Relaxed structures from a DFT study of H2O2 adsorbed on bare TiN(111), ending in Ti

They can include metastable forms and reference structures, such as a clean host or a free molecule. Learned potentials proposed many of the starting structures, and made any amorphous part.

A slab (H2N36O14Ti48, net moment 5.7 μB), relaxed in r2SCAN+rVV10 with the first 48 atoms held:
100
Lattice="10.3475 0 0 -5.1737 8.9612 0 0 0 25" pbc="T T F"
O 1.725 0 5
O 6.898 0 5
O -0.862 1.494 5
O 4.311 1.494 5
O 1.725 2.987 5
O 6.898 2.987 5
O -0.862 4.481 5
O 4.311 4.481 5
O -3.449 5.974 5
O 1.725 5.974 5
O -0.862 7.468 5
O 4.311 7.468 5
Ti 3.449 0 5.95
Ti 8.623 0 5.95
Ti 0.862 1.494 5.95
Ti 6.036 1.494 5.95
Ti -1.725 2.987 5.95
Ti 3.449 2.987 5.95
Ti 0.862 4.481 5.95
Ti 6.036 4.481 5.95
Ti -1.725 5.974 5.95
Ti 3.449 5.974 5.95
Ti -4.311 7.468 5.95
Ti 0.862 7.468 5.95
N 0 0 7.17
N 5.174 0 7.17
N 2.587 1.494 7.17
N 7.761 1.494 7.17
N 0 2.987 7.17
N 5.174 2.987 7.17
N -2.587 4.481 7.17
N 2.587 4.481 7.17
N 0 5.974 7.17
N 5.174 5.974 7.17
N -2.587 7.468 7.17
N 2.587 7.468 7.17
Ti 1.725 0 8.389
Ti 6.898 0 8.389
Ti -0.862 1.494 8.389
Ti 4.311 1.494 8.389
Ti 1.725 2.987 8.389
Ti 6.898 2.987 8.389
Ti -0.862 4.481 8.389
Ti 4.311 4.481 8.389
Ti -3.449 5.974 8.389
Ti 1.725 5.974 8.389
Ti -0.862 7.468 8.389
Ti 4.311 7.468 8.389
N 3.45 0 9.63
N 8.625 0.004 9.625
N 0.864 1.496 9.625
N 6.036 1.497 9.627
N -1.724 2.991 9.627
N 3.449 2.989 9.626
N 0.865 4.485 9.628
N 6.037 4.487 9.628
N -1.725 5.98 9.628
N 3.454 5.977 9.629
N -4.309 7.47 9.632
N 0.866 7.472 9.626
Ti 5.17 0.003 10.87
Ti 2.588 1.488 10.866
Ti 7.76 1.495 10.864
Ti 0 2.99 10.863
Ti 5.178 2.992 10.862
Ti -2.583 4.479 10.863
Ti 2.589 4.489 10.87
Ti -0.006 5.974 10.861
Ti 5.174 5.978 10.871
Ti -2.591 7.469 10.872
Ti 2.593 7.464 10.863
Ti -5.168 8.956 10.867
N 1.738 0.018 12.094
N 6.899 0.009 12.077
N -0.865 1.508 12.078
N 4.318 1.505 12.072
N 1.724 2.995 12.078
N 6.904 2.977 12.075
N -0.848 4.475 12.076
N 4.31 4.479 12.093
N -3.449 5.982 12.107
N 1.72 5.979 12.071
N -0.854 7.474 12.092
N 4.298 7.47 12.094
Ti 8.628 0.03 13.194
Ti 0.848 1.513 13.197
Ti 6.025 1.506 13.206
Ti -1.736 3.026 13.204
Ti 3.442 2.961 13.193
Ti 0.876 4.507 13.203
Ti 6.032 4.481 13.207
Ti -1.703 5.989 13.209
Ti 3.475 5.981 13.222
Ti -4.318 7.501 13.235
Ti 0.908 7.467 13.192
Ti -1.725 8.953 13.219
O 5.199 5.948 14.476
O -2.564 7.441 14.475
H 5.13 5.926 15.434
H -2.515 7.483 15.434

A slab (H2N36O14Ti48, net moment 5.8 μB), relaxed in r2SCAN+rVV10 with the first 48 atoms held:
100
Lattice="10.3475 0 0 -5.1737 8.9612 0 0 0 25" pbc="T T F"
O 1.725 0 5
O 6.898 0 5
O -0.862 1.494 5
O 4.311 1.494 5
O 1.725 2.987 5
O 6.898 2.987 5
O -0.862 4.481 5
O 4.311 4.481 5
O -3.449 5.974 5
O 1.725 5.974 5
O -0.862 7.468 5
O 4.311 7.468 5
Ti 3.449 0 5.95
Ti 8.623 0 5.95
Ti 0.862 1.494 5.95
Ti 6.036 1.494 5.95
Ti -1.725 2.987 5.95
Ti 3.449 2.987 5.95
Ti 0.862 4.481 5.95
Ti 6.036 4.481 5.95
Ti -1.725 5.974 5.95
Ti 3.449 5.974 5.95
Ti -4.311 7.468 5.95
Ti 0.862 7.468 5.95
N 0 0 7.17
N 5.174 0 7.17
N 2.587 1.494 7.17
N 7.761 1.494 7.17
N 0 2.987 7.17
N 5.174 2.987 7.17
N -2.587 4.481 7.17
N 2.587 4.481 7.17
N 0 5.974 7.17
N 5.174 5.974 7.17
N -2.587 7.468 7.17
N 2.587 7.468 7.17
Ti 1.725 0 8.389
Ti 6.898 0 8.389
Ti -0.862 1.494 8.389
Ti 4.311 1.494 8.389
Ti 1.725 2.987 8.389
Ti 6.898 2.987 8.389
Ti -0.862 4.481 8.389
Ti 4.311 4.481 8.389
Ti -3.449 5.974 8.389
Ti 1.725 5.974 8.389
Ti -0.862 7.468 8.389
Ti 4.311 7.468 8.389
N 3.452 0.004 9.631
N 8.626 0.002 9.626
N 0.868 1.497 9.629
N 6.037 1.495 9.628
N -1.722 2.989 9.627
N 3.45 2.988 9.629
N 0.863 4.485 9.626
N 6.037 4.483 9.626
N -1.723 5.977 9.625
N 3.449 5.978 9.627
N -4.309 7.47 9.625
N 0.863 7.474 9.629
Ti 0.006 0.005 10.863
Ti 2.587 1.49 10.872
Ti 7.756 1.496 10.862
Ti 0.004 2.984 10.868
Ti 5.177 2.992 10.864
Ti -2.586 4.478 10.865
Ti 2.591 4.477 10.862
Ti 0.001 5.981 10.863
Ti 5.171 5.974 10.865
Ti -2.582 7.477 10.866
Ti 2.581 7.47 10.869
Ti -0.003 8.96 10.871
N 1.711 0.007 12.093
N 6.907 0.005 12.094
N 4.313 1.496 12.107
N 9.48 1.498 12.071
N 1.724 2.997 12.094
N 6.911 3.002 12.077
N -0.863 4.483 12.078
N 4.318 4.5 12.076
N 1.731 5.972 12.071
N 6.895 5.969 12.078
N -0.85 7.459 12.093
N 4.313 7.468 12.078
Ti 8.67 0.015 13.193
Ti 0.888 1.506 13.219
Ti 6.056 1.499 13.207
Ti -1.709 2.981 13.204
Ti 3.444 3.007 13.207
Ti 0.852 4.528 13.193
Ti 6.026 4.464 13.207
Ti -1.737 5.977 13.195
Ti 3.436 5.984 13.204
Ti -4.303 7.458 13.195
Ti 0.86 7.496 13.219
Ti -1.734 8.945 13.234
O 5.196 0.042 14.475
O 2.612 1.532 14.475
H 2.542 1.552 15.433
H 0.07 8.952 15.434

A slab (H2N36O14Ti48, net moment 1.7 μB), relaxed in rev-vdW-DF2 with the first 48 atoms held:
100
Lattice="10.362 0 0 -5.181 8.9737 0 0 0 25.035" pbc="T T F"
O 1.727 0 5.007
O 6.908 0 5.007
O -0.863 1.496 5.007
O 4.317 1.496 5.007
O 1.727 2.991 5.007
O 6.908 2.991 5.007
O -0.863 4.487 5.007
O 4.317 4.487 5.007
O -3.454 5.982 5.007
O 1.727 5.982 5.007
O -0.863 7.479 5.007
O 4.317 7.479 5.007
Ti 3.454 0 5.958
Ti 8.635 0 5.958
Ti 0.863 1.496 5.958
Ti 6.045 1.496 5.958
Ti -1.727 2.991 5.958
Ti 3.454 2.991 5.958
Ti 0.863 4.487 5.958
Ti 6.045 4.487 5.958
Ti -1.727 5.982 5.958
Ti 3.454 5.982 5.958
Ti -4.317 7.479 5.958
Ti 0.863 7.479 5.958
N 0 0 7.18
N 5.181 0 7.18
N 2.591 1.496 7.18
N 7.772 1.496 7.18
N 0 2.991 7.18
N 5.181 2.991 7.18
N -2.591 4.487 7.18
N 2.591 4.487 7.18
N 0 5.982 7.18
N 5.181 5.982 7.18
N -2.591 7.479 7.18
N 2.591 7.479 7.18
Ti 1.727 0 8.401
Ti 6.908 0 8.401
Ti -0.863 1.496 8.401
Ti 4.317 1.496 8.401
Ti 1.727 2.991 8.401
Ti 6.908 2.991 8.401
Ti -0.863 4.487 8.401
Ti 4.317 4.487 8.401
Ti -3.454 5.982 8.401
Ti 1.727 5.982 8.401
Ti -0.863 7.479 8.401
Ti 4.317 7.479 8.401
N 3.455 0 9.643
N 8.638 0.002 9.636
N 0.865 1.497 9.636
N 6.045 1.498 9.64
N -1.727 2.996 9.639
N 3.455 2.994 9.637
N 0.865 4.49 9.639
N 6.045 4.493 9.641
N -1.728 5.988 9.641
N 3.459 5.985 9.642
N -4.315 7.479 9.645
N 0.865 7.481 9.638
Ti 5.179 0.003 10.882
Ti 2.593 1.494 10.876
Ti 7.774 1.493 10.874
Ti 0.003 2.99 10.875
Ti 5.188 2.997 10.875
Ti -2.589 4.487 10.878
Ti 2.591 4.493 10.881
Ti -0.007 5.981 10.874
Ti 5.179 5.985 10.884
Ti -2.594 7.481 10.884
Ti 2.591 7.476 10.873
Ti -5.177 8.97 10.877
N 1.732 0.019 12.116
N 6.908 0.009 12.105
N -0.865 1.506 12.105
N 4.325 1.504 12.102
N 1.727 2.998 12.105
N 6.915 2.983 12.107
N -0.852 4.48 12.107
N 4.313 4.481 12.115
N -3.451 5.984 12.119
N 1.723 5.984 12.102
N -0.852 7.485 12.114
N 4.305 7.487 12.116
Ti 8.635 0.026 13.195
Ti 0.851 1.514 13.198
Ti 6.036 1.506 13.211
Ti -1.736 3.02 13.205
Ti 3.443 2.962 13.197
Ti 0.873 4.504 13.209
Ti 6.03 4.497 13.226
Ti -1.713 6.008 13.226
Ti 3.488 5.992 13.234
Ti 0.91 7.478 13.198
Ti -1.739 8.959 13.232
Ti -4.309 7.482 13.251
O 5.194 5.949 14.517
O -2.556 7.455 14.517
H 5.135 5.925 15.486
H -2.508 7.493 15.486

A slab (H2N36O14Ti48, net moment 1.4 μB), relaxed in vdW-DF2 with the first 48 atoms held:
100
Lattice="10.6041 0 0 -5.3021 9.1834 0 0 0 25.62" pbc="T T F"
O 1.768 0 5.124
O 7.069 0 5.124
O -0.883 1.531 5.124
O 4.418 1.531 5.124
O 1.768 3.061 5.124
O 7.069 3.061 5.124
O -0.883 4.592 5.124
O 4.418 4.592 5.124
O -3.535 6.122 5.124
O 1.768 6.122 5.124
O -0.883 7.653 5.124
O 4.418 7.653 5.124
Ti 3.534 0 6.098
Ti 8.837 0 6.098
Ti 0.883 1.531 6.098
Ti 6.186 1.531 6.098
Ti -1.768 3.061 6.098
Ti 3.534 3.061 6.098
Ti 0.883 4.592 6.098
Ti 6.186 4.592 6.098
Ti -1.768 6.122 6.098
Ti 3.534 6.122 6.098
Ti -4.418 7.653 6.098
Ti 0.883 7.653 6.098
N 0 0 7.348
N 5.302 0 7.348
N 2.651 1.531 7.348
N 7.953 1.531 7.348
N 0 3.061 7.348
N 5.302 3.061 7.348
N -2.651 4.592 7.348
N 2.651 4.592 7.348
N 0 6.122 7.348
N 5.302 6.122 7.348
N -2.651 7.653 7.348
N 2.651 7.653 7.348
Ti 1.768 0 8.597
Ti 7.069 0 8.597
Ti -0.883 1.531 8.597
Ti 4.418 1.531 8.597
Ti 1.768 3.061 8.597
Ti 7.069 3.061 8.597
Ti -0.883 4.592 8.597
Ti 4.418 4.592 8.597
Ti -3.535 6.122 8.597
Ti 1.768 6.122 8.597
Ti -0.883 7.653 8.597
Ti 4.418 7.653 8.597
N 8.84 0.002 9.858
N 0.885 1.531 9.858
N 6.186 1.533 9.861
N -1.768 3.066 9.86
N 3.535 3.062 9.859
N 0.885 4.595 9.861
N 6.186 4.598 9.864
N -1.769 6.128 9.864
N 3.54 6.124 9.864
N -4.415 7.653 9.869
N 0.886 7.656 9.859
N -1.767 9.182 9.865
Ti 5.298 0.002 11.132
Ti 2.651 1.524 11.126
Ti 7.954 1.529 11.126
Ti 0.002 3.061 11.126
Ti 5.307 3.066 11.126
Ti -2.651 4.592 11.124
Ti 2.652 4.598 11.13
Ti -0.007 6.121 11.125
Ti 5.301 6.123 11.142
Ti 2.656 7.649 11.124
Ti -2.654 7.654 11.142
Ti -5.297 9.176 11.126
N 1.777 0.018 12.403
N 7.069 0.008 12.385
N -0.886 1.542 12.386
N 4.428 1.541 12.379
N 1.766 3.067 12.385
N 7.076 3.05 12.384
N -0.872 4.583 12.384
N 4.414 4.587 12.403
N -3.534 6.125 12.409
N 1.759 6.123 12.379
N -0.874 7.658 12.402
N 4.403 7.656 12.403
Ti 3.536 0.003 13.546
Ti 8.838 0.028 13.501
Ti 0.867 1.549 13.504
Ti 6.177 1.541 13.52
Ti 3.52 3.028 13.502
Ti -1.78 3.095 13.513
Ti 0.892 4.61 13.518
Ti 6.182 4.586 13.538
Ti -1.745 6.13 13.539
Ti 3.544 6.13 13.548
Ti 0.934 7.653 13.503
Ti -4.427 7.682 13.563
O 5.306 6.08 14.834
O -2.606 7.632 14.834
H 5.254 6.059 15.8
H -2.566 7.665 15.8

A slab (H2N36O14Ti48, net moment 3.9 μB), relaxed in RPBE with the first 48 atoms held:
100
Lattice="10.4686 0 0 -5.2343 9.066 0 0 0 25.2925" pbc="T T F"
O 1.745 0 5.059
O 6.979 0 5.059
O -0.872 1.512 5.059
O 4.361 1.512 5.059
O 1.745 3.022 5.059
O 6.979 3.022 5.059
O -0.872 4.533 5.059
O 4.361 4.533 5.059
O -3.489 6.044 5.059
O 1.745 6.044 5.059
O -0.872 7.555 5.059
O 4.361 7.555 5.059
Ti 3.489 0 6.02
Ti 8.724 0 6.02
Ti 0.872 1.512 6.02
Ti 6.107 1.512 6.02
Ti -1.745 3.022 6.02
Ti 3.489 3.022 6.02
Ti 0.872 4.533 6.02
Ti 6.107 4.533 6.02
Ti -1.745 6.044 6.02
Ti 3.489 6.044 6.02
Ti -4.361 7.555 6.02
Ti 0.872 7.555 6.02
N 0 0 7.254
N 5.234 0 7.254
N 2.617 1.512 7.254
N 7.852 1.512 7.254
N 0 3.022 7.254
N 5.234 3.022 7.254
N -2.617 4.533 7.254
N 2.617 4.533 7.254
N 0 6.044 7.254
N 5.234 6.044 7.254
N -2.617 7.555 7.254
N 2.617 7.555 7.254
Ti 1.745 0 8.487
Ti 6.979 0 8.487
Ti -0.872 1.512 8.487
Ti 4.361 1.512 8.487
Ti 1.745 3.022 8.487
Ti 6.979 3.022 8.487
Ti -0.872 4.533 8.487
Ti 4.361 4.533 8.487
Ti -3.489 6.044 8.487
Ti 1.745 6.044 8.487
Ti -0.872 7.555 8.487
Ti 4.361 7.555 8.487
N 3.49 0 9.742
N 8.727 0.003 9.735
N 0.874 1.513 9.736
N 6.107 1.514 9.739
N -1.744 3.027 9.738
N 3.49 3.024 9.736
N 0.874 4.537 9.738
N 6.107 4.539 9.74
N -1.745 6.05 9.74
N 3.495 6.047 9.741
N -4.359 7.557 9.746
N 0.875 7.559 9.737
Ti 5.231 0.003 10.995
Ti 2.619 1.507 10.99
Ti 7.852 1.511 10.988
Ti 0.002 3.023 10.989
Ti 5.24 3.027 10.988
Ti -2.615 4.534 10.99
Ti 2.619 4.541 10.994
Ti -0.006 6.043 10.987
Ti 5.233 6.047 10.999
Ti -2.621 7.557 11
Ti 2.621 7.552 10.986
Ti -5.229 9.061 10.991
N 1.752 0.019 12.245
N 6.98 0.009 12.227
N -0.874 1.524 12.228
N 4.37 1.52 12.223
N 1.744 3.029 12.227
N 6.986 3.014 12.228
N -0.861 4.527 12.229
N 4.358 4.528 12.244
N 1.741 6.047 12.222
N -0.86 7.562 12.243
N 4.35 7.563 12.245
N -3.487 6.047 12.255
Ti 8.725 0.032 13.331
Ti 0.857 1.533 13.334
Ti 6.099 1.523 13.345
Ti 3.477 2.99 13.33
Ti -1.754 3.054 13.341
Ti 0.883 4.553 13.342
Ti 0.924 7.556 13.33
Ti 6.094 4.535 13.354
Ti -1.723 6.065 13.355
Ti 3.518 6.053 13.365
Ti -4.358 7.568 13.383
Ti -1.751 9.057 13.364
O 5.24 6.005 14.671
O -2.574 7.537 14.671
H 5.173 5.981 15.636
H -2.524 7.578 15.636
